Relaxed structures from a DFT study of interstitial H near the interface of amorphous Al2O3 on amorphous In3GaZn2O8

They can include metastable forms and reference structures, such as a clean host or a free molecule. Learned potentials proposed many of the starting structures, and made any amorphous part.

A periodic cell (Al52Ga10HIn30O158Zn20, net moment 1 μB), relaxed in r2SCAN:
271
Lattice="11 0 0 0 11 0 0 0 26.1985" pbc="T T T"
O 7.541 9.485 0.237
O 0.319 10.059 0.201
In 8.2 3.54 0.434
O 5.507 7.157 0.573
In 2.54 3.748 0.659
Zn 3.593 0.344 0.785
Zn 6.975 0.257 0.839
O 9.208 5.203 0.988
Ga 5.707 5.278 1.05
In 3.443 7.46 1.109
In 9.391 9.102 1.088
O 5.963 3.2 1.153
O 1.297 7.732 1.152
O 3.834 5.225 1.415
In 0.083 6.02 1.437
O 9.155 2.247 1.713
Zn 0.024 2.424 1.651
O 3.258 9.674 1.73
O 3.272 2.042 1.906
Zn 1.324 9.716 1.965
O 1.013 3.992 2.265
O 5.842 0.124 2.413
O 9.437 7.491 2.409
O 0.843 0.787 2.56
O 8.837 10.537 2.552
O 6.516 5.649 2.735
Zn 8.449 5.736 2.716
In 5.311 2.124 2.804
O 3.923 7.266 3.162
Zn 4.115 5.203 3.426
Ga 10.301 0.089 3.524
Ga 2.322 1.536 3.469
Zn 8.854 2.738 3.547
O 0.559 6.513 3.616
O 0.223 9.438 3.626
In 4.273 9.459 3.569
O 7.145 1.974 3.938
O 9.429 4.518 4.009
Ga 10.184 7.734 4.127
In 7.251 10.706 4.148
O 4.698 3.539 4.205
O 6.152 8.925 4.179
O 3.56 0.388 4.259
In 0.634 4.437 4.329
Zn 2.301 7.128 4.303
O 10.036 1.517 4.605
In 6.408 6.894 4.573
O 2.637 5.295 4.82
O 1.76 2.581 4.875
O 8.534 7.135 5.013
O 2.943 8.729 5.215
Zn 1.169 9.491 5.368
O 8.854 10.169 5.548
In 6.311 2.885 5.633
O 6.84 5 5.677
O 10.845 8.098 5.904
Zn 4.304 0.502 6.044
O 6.342 0.49 5.987
In 8.945 5.01 6.065
In 3.15 3.894 6.178
O 0.088 4.835 6.324
O 5.151 6.945 6.27
In 9.143 1.046 6.472
Zn 1.181 1.578 6.506
O 4.513 2.372 6.611
O 8.139 2.963 6.749
In 8.871 8.424 6.844
O 1.219 10.649 6.855
Zn 0.378 6.565 7.081
In 3.867 8.262 7.125
Zn 5.856 5.493 7.315
O 10.628 1.898 7.546
O 4.289 10.316 7.627
O 2.112 2.849 7.71
O 9.351 6.448 7.663
O 1.77 7.762 7.88
O 7.152 8.766 7.983
In 6.414 10.777 8.014
O 4.168 4.718 8.065
Ga 0.912 9.473 8.207
O 8.336 0.571 8.392
In 3.981 2.557 8.69
In 7.775 2.782 8.849
O 10.158 9.179 8.811
O 5.929 1.714 8.933
O 6.826 4.836 8.92
In 0.369 3.039 9.057
O 4.35 8.03 9.237
Zn 8.637 5.615 9.26
O 9.451 3.869 9.699
Zn 2.292 7.512 9.82
O 1.782 9.681 9.834
In 3.908 10.134 9.846
In 6.548 8.135 9.88
O 3.2 1.12 10.012
In 4.824 5.222 10.034
In 9.248 0.07 10.179
O 6.036 10.169 10.271
O 10.79 1.409 10.444
O 1.805 3.729 10.375
O 8.511 7.204 10.44
Ga 10.162 8.064 10.354
O 0.546 6.928 10.642
Zn 1.419 0.441 10.655
O 4.612 3.275 10.72
O 7.947 1.7 10.898
Zn 5.966 1.779 10.943
O 3.213 6.301 11.063
O 6.023 6.491 11.181
Ga 2.966 2.698 11.518
O 9.875 9.514 11.562
In 9.31 2.952 11.812
In 1.442 5.31 11.815
O 3.712 9.492 11.965
Zn 7.877 6.401 12.171
O 2.079 1.235 12.323
In 4.493 7.468 12.305
O 10.831 4.088 12.472
Zn 5.597 10.321 12.456
O 5.294 1.172 12.636
O 7.97 4.518 12.61
O 6.258 8.565 12.724
O 2.824 4.008 12.822
O 10.027 1.447 13.347
Ga 9.942 8.938 13.327
Ga 0.849 1.405 13.625
O 8.71 7.541 13.578
In 2.48 9.477 13.635
O 0.632 8.371 13.808
O 3.412 7.557 14.013
O 5.53 3.716 14.142
Al 7.251 4.129 14.141
O 1.049 5.654 14.087
Ga 5.882 1.834 14.218
Al 0.1 4.213 14.178
Zn 3.747 4.372 14.358
O 7.651 2.428 14.539
In 7.157 8.639 14.58
O 1.322 10.927 14.607
O 6.436 10.616 14.658
O 1.023 2.839 14.767
O 9.405 9.923 14.85
Al 0.774 7.073 15.008
In 9.146 1.106 15.225
O 7.268 5.585 15.245
O 9.754 4.46 15.284
O 3.108 9.4 15.734
O 4.058 5.761 15.841
Al 3.666 7.653 15.834
Al 8.933 5.923 15.863
O 10.196 7.208 15.913
O 5.661 7.663 15.905
O 5.195 1.527 15.971
Al 6.145 0.067 16.314
O 3.051 3.513 16.315
Al 5.777 5.843 16.308
O 1.958 6.918 16.285
Al 9.779 8.933 16.323
Al 1.837 10.497 16.283
Al 1.333 2.63 16.52
O 8.072 8.51 16.648
O 10.377 2.111 16.722
Al 2.463 5.221 16.695
O 7.797 0.534 16.832
O 2.071 1.109 16.924
Al 4.561 2.836 16.991
O 0.301 9.695 16.954
Al 10.054 3.81 17.148
O 5.75 4.172 17.116
O 0.79 4.351 17.054
O 8.743 5.003 17.448
O 5.512 9.813 17.363
Al 6.527 8.247 17.492
O 6.605 6.38 17.938
O 3.922 7.748 17.879
Al 7.154 4.527 18.149
O 2.607 10.231 18.256
Al 4.119 9.408 18.361
Al 7.812 1.068 18.474
O 4.199 2.028 18.508
O 2.659 5.31 18.462
O 7.377 2.764 18.587
Al 0.849 9.614 18.693
Al 2.508 1.111 18.759
O 1.42 2.607 18.805
O 10.049 3.472 19.029
Al 2.757 6.981 18.956
Al 1.24 4.394 19.11
O 1.335 7.973 19.143
O 6.364 0.421 19.227
O 6.798 8.516 19.261
O 10.172 9.088 19.299
O 9.288 0.834 19.383
O 0.065 5.701 19.405
O 0.781 0.25 19.514
Al 10.816 1.885 19.455
H 7.184 2.86 19.549
Al 7.205 6.806 19.719
O 7.45 4.842 19.907
Al 9.442 5.002 19.905
O 8.949 6.788 19.928
Al 10.682 7.409 19.872
Al 5.03 1.499 20.022
O 4.5 9.352 20.172
Al 9.45 10.313 20.296
Al 6.33 9.934 20.362
O 3.3 0.877 20.452
O 3.401 6.801 20.589
O 5.961 2.826 20.95
O 1.842 4.324 20.915
O 5.895 6.423 20.892
O 7.94 10.194 21.101
O 0.38 1.946 21.221
Al 4.791 7.775 21.343
Al 0.917 0.234 21.439
O 5.516 0.376 21.45
Al 6.096 4.669 21.358
O 2.001 9.827 21.514
Al 3.732 10.451 21.532
O 9.818 4.63 21.597
O 0.126 7.412 21.597
Al 2.926 5.514 21.681
O 10.386 10.434 21.745
O 6.141 8.796 21.994
Al 1.313 3.105 22.087
O 4.343 4.556 22.196
Al 6.494 1.661 22.353
Al 1.649 8.176 22.387
Al 0.076 5.768 22.521
O 3.576 8.35 22.589
O 8.149 2.307 22.703
Al 7.518 9.594 22.707
O 7.152 4.875 22.838
O 1.857 6.322 22.824
O 2.709 2.433 23.006
Al 8.8 4.138 22.98
O 0.586 4.064 23.333
O 3.915 10.921 23.328
O 0.975 0.447 23.41
Al 10.426 10.037 23.445
Al 4.099 3.398 23.523
O 8.953 8.924 23.491
O 6.973 0.097 23.581
O 5.546 2.398 23.689
O 9.74 5.899 23.723
Al 2.595 0.883 23.895
O 0.703 8.819 23.853
O 4.953 6.469 23.974
Al 6.488 5.782 24.234
Al 4.09 7.929 24.217
Al 8.556 1.578 24.294
Al 9.192 7.388 24.422
Al 5.358 10.816 24.371
O 9.806 0.351 24.584
O 9.311 3.381 24.607
O 7.491 7.133 24.835
O 5.335 9.108 24.824
Al 0.041 3.853 24.983
O 3.961 3.395 25.297
O 2.762 8.039 25.342
Al 0.491 0.613 25.403
O 2.302 0.626 25.569
Al 5.645 2.593 25.602
O 6.521 4.617 25.562
Al 0.97 8.402 25.624
O 7.429 1.805 25.656
O 5.146 0.783 25.838
O 10.22 7.759 25.791
Al 6.501 8.231 25.839
O 0.416 2.339 25.876
O 0.989 4.968 25.96

A periodic cell (Al52Ga10HIn30O158Zn20, charge -1), relaxed in r2SCAN:
271
Lattice="11 0 0 0 11 0 0 0 26.1985" pbc="T T T"
O 7.595 9.529 0.243
O 0.32 10.06 0.191
In 8.178 3.567 0.392
O 5.506 7.196 0.555
In 2.54 3.739 0.671
Zn 3.611 0.337 0.787
O 9.243 5.173 0.993
Ga 5.703 5.306 1.033
Zn 7.371 0.36 1.064
O 5.96 3.223 1.135
In 3.447 7.477 1.113
O 1.301 7.738 1.146
In 9.428 9.066 1.083
O 3.829 5.243 1.404
In 0.105 6.007 1.446
O 9.07 2.2 1.675
Zn 10.966 2.392 1.662
O 3.257 9.68 1.741
O 3.268 2.04 1.907
Zn 1.321 9.742 1.969
O 0.985 3.952 2.262
O 5.922 0.153 2.383
O 9.44 7.47 2.404
O 8.836 10.558 2.505
O 0.823 0.774 2.575
O 6.517 5.666 2.713
Zn 8.447 5.723 2.703
In 5.32 2.122 2.783
O 3.919 7.263 3.166
Zn 4.122 5.201 3.421
Ga 2.317 1.531 3.469
Zn 8.84 2.744 3.528
Ga 10.274 0.066 3.57
O 0.561 6.495 3.609
O 0.2 9.421 3.617
In 4.252 9.445 3.591
O 7.144 1.985 3.952
O 9.421 4.516 4
Ga 10.183 7.711 4.127
O 3.578 0.392 4.249
O 4.706 3.537 4.184
O 6.142 8.927 4.176
In 7.218 10.716 4.173
In 0.627 4.414 4.329
Zn 2.299 7.113 4.316
O 10.028 1.542 4.59
In 6.402 6.894 4.571
O 2.631 5.277 4.804
O 1.762 2.57 4.884
O 8.53 7.14 5.009
O 2.923 8.724 5.218
Zn 1.152 9.484 5.37
O 8.885 10.19 5.492
In 6.297 2.905 5.63
O 6.832 5.013 5.676
O 10.842 8.085 5.901
Zn 4.299 0.51 6.049
O 6.34 0.493 6.005
In 8.939 5.008 6.066
In 3.134 3.907 6.199
O 0.085 4.832 6.32
O 5.134 6.95 6.265
In 9.129 1.067 6.464
Zn 1.187 1.567 6.515
O 4.505 2.382 6.611
O 8.128 2.977 6.751
In 8.871 8.43 6.834
O 1.208 10.64 6.859
Zn 0.37 6.558 7.097
In 3.854 8.264 7.135
Zn 5.85 5.51 7.321
O 10.626 1.895 7.541
O 4.278 10.322 7.635
O 2.105 2.845 7.723
O 9.347 6.449 7.662
O 1.76 7.758 7.891
O 7.154 8.773 7.972
In 6.407 10.782 8.031
O 4.159 4.721 8.071
Ga 0.902 9.468 8.218
O 8.331 0.583 8.388
In 3.978 2.559 8.698
O 10.147 9.174 8.824
In 7.764 2.784 8.852
O 6.818 4.844 8.925
O 5.917 1.713 8.952
In 0.356 3.035 9.059
O 4.345 8.027 9.247
Zn 8.635 5.615 9.26
O 9.444 3.868 9.708
Zn 2.293 7.511 9.83
O 1.775 9.685 9.844
In 3.898 10.14 9.848
In 6.552 8.12 9.871
O 3.184 1.132 10.034
In 4.825 5.233 10.039
In 9.222 0.056 10.191
O 6.033 10.156 10.277
O 1.791 3.716 10.387
Ga 10.16 8.055 10.367
O 10.765 1.411 10.461
O 8.513 7.185 10.465
Zn 1.393 0.437 10.663
O 4.604 3.286 10.732
O 0.551 6.924 10.654
O 7.936 1.704 10.913
Zn 5.966 1.826 10.971
O 3.216 6.303 11.083
O 6.024 6.486 11.21
Ga 2.957 2.679 11.516
O 9.868 9.491 11.592
In 9.313 2.951 11.814
In 1.448 5.303 11.812
O 3.715 9.499 11.973
Zn 7.87 6.376 12.188
O 2.065 1.217 12.339
In 4.496 7.48 12.316
Zn 5.616 10.326 12.399
O 10.81 4.124 12.482
O 7.956 4.492 12.647
O 5.3 1.17 12.655
O 6.27 8.576 12.736
O 2.813 3.984 12.829
Ga 9.942 8.899 13.345
O 10.019 1.459 13.377
Ga 0.839 1.412 13.64
O 8.712 7.489 13.641
In 2.49 9.511 13.647
O 0.652 8.384 13.819
O 3.418 7.584 14.031
O 1.082 5.656 14.114
O 5.527 3.679 14.194
Al 7.245 4.108 14.183
Al 0.095 4.24 14.181
Ga 5.893 1.792 14.251
Zn 3.75 4.356 14.352
O 7.651 2.413 14.603
In 7.153 8.649 14.586
O 1.326 10.949 14.641
O 6.43 10.63 14.677
O 1.014 2.86 14.77
O 9.398 9.907 14.861
Al 0.812 7.088 15.015
In 9.151 1.095 15.259
O 9.752 4.517 15.293
O 7.253 5.561 15.286
O 4.063 5.754 15.842
Al 3.68 7.666 15.843
O 3.116 9.419 15.76
Al 8.921 6.01 15.859
O 10.249 7.231 15.925
O 5.659 7.66 15.919
O 5.213 1.516 16.027
Al 6.16 0.051 16.342
O 3.042 3.512 16.326
Al 5.769 5.832 16.338
O 1.983 6.933 16.305
Al 9.791 8.934 16.335
Al 1.842 10.513 16.31
Al 1.313 2.644 16.52
O 8.094 8.411 16.64
O 10.387 2.159 16.726
Al 2.472 5.229 16.697
O 7.838 0.398 16.858
O 2.048 1.129 16.965
Al 4.546 2.834 17.011
O 0.302 9.714 16.978
Al 10.049 3.879 17.092
O 0.798 4.368 17.078
O 5.729 4.163 17.186
O 5.525 9.8 17.382
O 8.782 5.105 17.469
Al 6.534 8.232 17.5
O 3.938 7.756 17.897
O 6.591 6.379 17.959
Al 7.181 4.515 18.145
O 7.738 2.798 18.271
O 2.611 10.241 18.275
Al 4.125 9.416 18.371
Al 7.81 1.066 18.459
O 4.168 2.052 18.537
O 2.694 5.324 18.469
Al 0.86 9.618 18.713
Al 2.496 1.127 18.792
H 8.63 3 18.754
O 1.395 2.638 18.855
Al 2.782 6.993 18.975
O 9.953 3.449 19.054
Al 1.305 4.421 19.144
O 1.341 7.963 19.142
O 6.349 0.484 19.207
O 6.822 8.528 19.263
O 10.188 9.089 19.318
O 9.291 0.842 19.385
O 0.071 5.672 19.426
O 0.787 0.267 19.526
Al 10.82 1.89 19.485
Al 7.213 6.807 19.716
O 7.472 4.816 19.897
Al 9.435 5.024 19.936
Al 10.695 7.403 19.88
Al 5.024 1.535 20.043
O 8.957 6.799 19.955
O 4.514 9.362 20.174
Al 9.458 10.323 20.299
Al 6.332 9.957 20.356
O 3.293 0.883 20.481
O 3.41 6.814 20.615
O 1.87 4.342 20.943
O 5.908 6.417 20.883
O 5.901 2.845 20.981
O 7.943 10.216 21.091
O 0.383 1.962 21.243
Al 6.109 4.657 21.345
O 5.533 0.379 21.444
Al 4.817 7.771 21.371
Al 0.933 0.249 21.459
O 1.996 9.822 21.498
Al 3.735 10.439 21.548
O 9.832 4.632 21.613
O 0.144 7.407 21.6
Al 2.945 5.534 21.722
O 10.393 10.455 21.746
O 6.163 8.802 21.993
Al 1.328 3.116 22.11
O 4.353 4.58 22.226
Al 6.487 1.695 22.333
Al 1.66 8.187 22.391
Al 0.086 5.774 22.544
O 3.591 8.398 22.587
O 8.146 2.321 22.692
Al 7.529 9.614 22.703
O 7.159 4.893 22.833
O 1.868 6.345 22.852
O 2.723 2.444 23.023
Al 8.794 4.137 22.982
O 3.932 10.934 23.33
O 0.999 0.455 23.402
O 0.598 4.078 23.351
Al 10.437 10.046 23.442
Al 4.117 3.408 23.535
O 8.968 8.937 23.474
O 7.005 0.122 23.582
O 5.56 2.405 23.698
O 9.739 5.915 23.724
O 0.714 8.833 23.848
Al 2.616 0.893 23.915
O 4.978 6.533 23.91
Al 6.498 5.83 24.22
Al 4.116 7.982 24.221
Al 8.517 1.546 24.276
Al 9.196 7.406 24.416
Al 5.383 10.857 24.389
O 9.813 0.362 24.568
O 9.305 3.389 24.6
O 7.497 7.181 24.836
O 5.364 9.148 24.825
Al 0.032 3.855 24.998
O 3.969 3.425 25.301
O 2.78 8.068 25.338
Al 0.486 0.622 25.406
O 2.286 0.639 25.582
Al 5.622 2.557 25.62
O 6.536 4.686 25.563
Al 0.985 8.409 25.62
O 7.424 1.8 25.659
O 5.074 0.825 25.808
O 10.243 7.752 25.773
O 0.385 2.339 25.891
Al 6.527 8.292 25.863
O 1 4.963 25.964

A periodic cell (Al52Ga10HIn30O158Zn20, charge +1), relaxed in r2SCAN:
271
Lattice="11 0 0 0 11 0 0 0 26.1985" pbc="T T T"
O 0.314 10.06 0.216
O 7.537 9.479 0.251
In 8.222 3.529 0.415
O 5.52 7.161 0.596
In 2.544 3.753 0.657
Zn 6.938 0.241 0.831
Zn 3.582 0.343 0.781
O 9.208 5.194 1.009
Ga 5.718 5.28 1.052
In 3.454 7.461 1.109
In 9.388 9.102 1.09
O 5.972 3.205 1.164
O 1.306 7.73 1.159
O 3.842 5.225 1.423
In 0.079 6.028 1.429
Zn 0.034 2.433 1.644
O 9.168 2.246 1.72
O 3.26 9.677 1.743
O 3.282 2.042 1.915
Zn 1.326 9.709 1.966
O 1.023 3.995 2.274
O 5.842 0.117 2.439
O 9.44 7.492 2.419
O 0.852 0.794 2.562
O 8.843 10.524 2.575
Zn 8.448 5.733 2.724
In 5.322 2.126 2.804
O 6.514 5.65 2.756
O 3.932 7.269 3.169
Zn 4.118 5.197 3.424
Ga 10.316 0.099 3.511
Ga 2.33 1.54 3.472
Zn 8.861 2.736 3.546
O 0.563 6.52 3.629
O 0.233 9.444 3.638
In 4.28 9.463 3.571
O 7.152 1.974 3.947
O 9.432 4.515 4.021
Ga 10.186 7.74 4.133
O 4.7 3.534 4.214
O 6.148 8.929 4.212
In 7.259 10.704 4.155
O 3.546 0.38 4.277
In 0.639 4.445 4.329
Zn 2.308 7.13 4.298
O 10.034 1.505 4.614
In 6.407 6.896 4.579
O 2.647 5.297 4.829
O 1.76 2.583 4.879
O 8.533 7.135 5.024
O 2.949 8.723 5.228
Zn 1.178 9.49 5.374
In 6.316 2.884 5.637
O 8.836 10.162 5.582
O 6.843 4.999 5.686
O 10.841 8.106 5.915
Zn 4.309 0.502 6.048
O 6.344 0.492 5.995
In 8.949 5.011 6.068
In 3.151 3.882 6.173
O 0.095 4.84 6.327
O 5.164 6.949 6.288
In 9.144 1.043 6.478
Zn 1.176 1.581 6.506
O 4.519 2.373 6.616
O 8.139 2.96 6.755
In 8.866 8.417 6.856
O 1.217 10.653 6.86
Zn 0.384 6.571 7.074
In 3.877 8.267 7.132
Zn 5.857 5.484 7.322
O 10.625 1.91 7.546
O 4.293 10.315 7.629
O 2.115 2.845 7.712
O 9.356 6.444 7.669
O 1.778 7.767 7.878
O 7.163 8.756 8.018
In 6.42 10.767 8.015
O 4.168 4.719 8.072
Ga 0.922 9.476 8.211
O 8.342 0.562 8.396
In 3.984 2.554 8.692
O 10.167 9.184 8.816
O 5.936 1.714 8.923
In 7.776 2.777 8.854
O 6.829 4.825 8.921
In 0.373 3.032 9.065
Zn 8.634 5.609 9.261
O 4.357 8.045 9.25
O 9.448 3.861 9.701
Zn 2.293 7.517 9.818
O 1.795 9.676 9.839
In 6.551 8.16 9.928
In 3.926 10.136 9.864
O 3.212 1.112 10.012
In 4.823 5.205 10.042
In 9.261 0.071 10.172
O 6.049 10.202 10.25
O 10.807 1.394 10.438
O 1.81 3.729 10.373
O 8.507 7.203 10.435
Ga 10.159 8.062 10.352
O 0.541 6.926 10.625
Zn 1.439 0.439 10.66
O 4.62 3.257 10.717
Zn 5.962 1.707 10.926
O 7.953 1.685 10.893
O 3.211 6.304 11.053
O 6.018 6.479 11.166
Ga 2.975 2.705 11.525
O 9.847 9.517 11.549
In 9.294 2.945 11.824
In 1.438 5.312 11.81
O 3.729 9.513 11.985
Zn 7.884 6.389 12.16
O 2.079 1.249 12.325
In 4.487 7.47 12.297
O 10.823 4.082 12.455
O 7.975 4.519 12.618
Zn 5.576 10.324 12.603
O 5.293 1.194 12.65
O 6.276 8.548 12.666
O 2.844 4.028 12.812
O 10.014 1.442 13.344
Ga 9.934 8.952 13.322
Ga 0.838 1.422 13.621
O 8.72 7.535 13.556
In 2.48 9.499 13.644
O 0.638 8.396 13.767
O 1.028 5.679 14.036
O 3.415 7.566 14.008
Ga 5.854 1.923 14.208
O 5.545 3.783 14.153
Al 0.069 4.244 14.163
Al 7.285 4.158 14.172
Zn 3.742 4.414 14.356
O 7.643 2.436 14.541
In 7.143 8.567 14.563
O 6.362 10.516 14.62
O 1.325 10.954 14.614
O 1.006 2.873 14.741
O 9.391 9.924 14.843
Al 0.788 7.096 14.972
In 9.136 1.108 15.235
O 9.725 4.513 15.274
O 7.268 5.61 15.268
O 3.098 9.409 15.731
O 4.054 5.76 15.848
Al 3.664 7.658 15.837
O 5.196 1.523 15.946
Al 8.925 6.004 15.897
O 10.232 7.239 15.883
O 5.647 7.655 15.902
Al 6.117 0.031 16.262
O 3.038 3.516 16.297
Al 5.767 5.831 16.33
O 1.959 6.917 16.256
Al 9.778 8.941 16.316
Al 1.833 10.514 16.296
Al 1.307 2.646 16.492
O 8.086 8.4 16.618
O 10.375 2.149 16.691
Al 2.453 5.226 16.693
O 7.786 0.41 16.791
O 2.044 1.134 16.938
Al 4.539 2.828 16.98
O 0.783 4.361 17.048
O 0.291 9.713 16.954
Al 10.04 3.857 17.099
O 5.739 4.149 17.143
O 5.509 9.805 17.356
O 8.776 5.09 17.472
Al 6.525 8.236 17.487
O 6.58 6.372 17.946
O 3.914 7.758 17.871
Al 7.167 4.5 18.142
O 2.598 10.239 18.243
O 7.725 2.781 18.257
Al 7.792 1.043 18.415
Al 4.114 9.417 18.356
O 4.177 2.039 18.5
O 2.677 5.321 18.456
Al 0.844 9.609 18.692
Al 2.492 1.126 18.769
O 1.383 2.63 18.838
H 8.608 2.976 18.753
O 9.942 3.431 19.044
Al 2.772 6.989 18.965
O 1.331 7.958 19.129
O 6.346 0.47 19.199
Al 1.303 4.41 19.15
O 6.808 8.522 19.249
O 9.28 0.815 19.342
O 10.175 9.075 19.298
O 0.064 5.657 19.423
O 0.78 0.251 19.518
Al 10.81 1.872 19.474
Al 7.204 6.8 19.709
O 7.458 4.805 19.89
Al 9.426 5.012 19.933
O 8.948 6.787 19.945
Al 10.687 7.394 19.873
Al 5.028 1.533 20.02
O 4.501 9.358 20.161
Al 6.327 9.952 20.346
Al 9.447 10.309 20.282
O 3.297 0.887 20.45
O 3.406 6.801 20.597
O 1.878 4.325 20.934
O 5.904 6.414 20.887
O 5.891 2.839 20.98
O 7.936 10.204 21.086
O 0.375 1.946 21.234
Al 6.104 4.651 21.342
Al 4.803 7.775 21.342
Al 0.916 0.231 21.447
O 5.522 0.374 21.437
O 2.007 9.827 21.515
Al 3.739 10.461 21.524
O 9.821 4.624 21.613
O 0.139 7.403 21.594
Al 2.942 5.527 21.716
O 10.382 10.431 21.738
O 6.145 8.8 21.987
Al 1.326 3.101 22.094
O 4.351 4.579 22.239
Al 6.478 1.687 22.328
Al 1.655 8.176 22.392
Al 0.081 5.766 22.537
O 3.583 8.345 22.589
O 8.139 2.302 22.699
Al 7.523 9.595 22.693
O 7.154 4.868 22.836
O 1.859 6.33 22.845
O 2.717 2.424 23.013
Al 8.791 4.111 22.979
O 0.602 4.063 23.336
O 3.924 10.92 23.326
O 0.973 0.442 23.411
Al 10.423 10.03 23.439
Al 4.106 3.39 23.531
O 8.953 8.917 23.484
O 6.996 0.099 23.588
O 5.547 2.378 23.706
O 9.759 5.898 23.745
Al 2.596 0.872 23.894
O 0.702 8.818 23.858
O 4.964 6.485 24.012
Al 6.495 5.778 24.232
Al 4.095 7.944 24.22
Al 8.516 1.526 24.279
Al 9.198 7.387 24.426
Al 5.369 10.827 24.368
O 9.802 0.339 24.583
O 9.31 3.369 24.607
O 7.501 7.126 24.843
O 5.343 9.119 24.828
Al 0.038 3.85 24.978
O 3.965 3.389 25.309
Al 0.484 0.61 25.399
O 2.768 8.055 25.352
O 2.298 0.612 25.568
Al 5.649 2.593 25.611
O 6.529 4.614 25.569
Al 0.973 8.405 25.627
O 7.426 1.795 25.667
O 10.223 7.759 25.803
Al 6.503 8.225 25.835
O 5.15 0.776 25.854
O 0.423 2.337 25.876
O 0.985 4.962 25.969
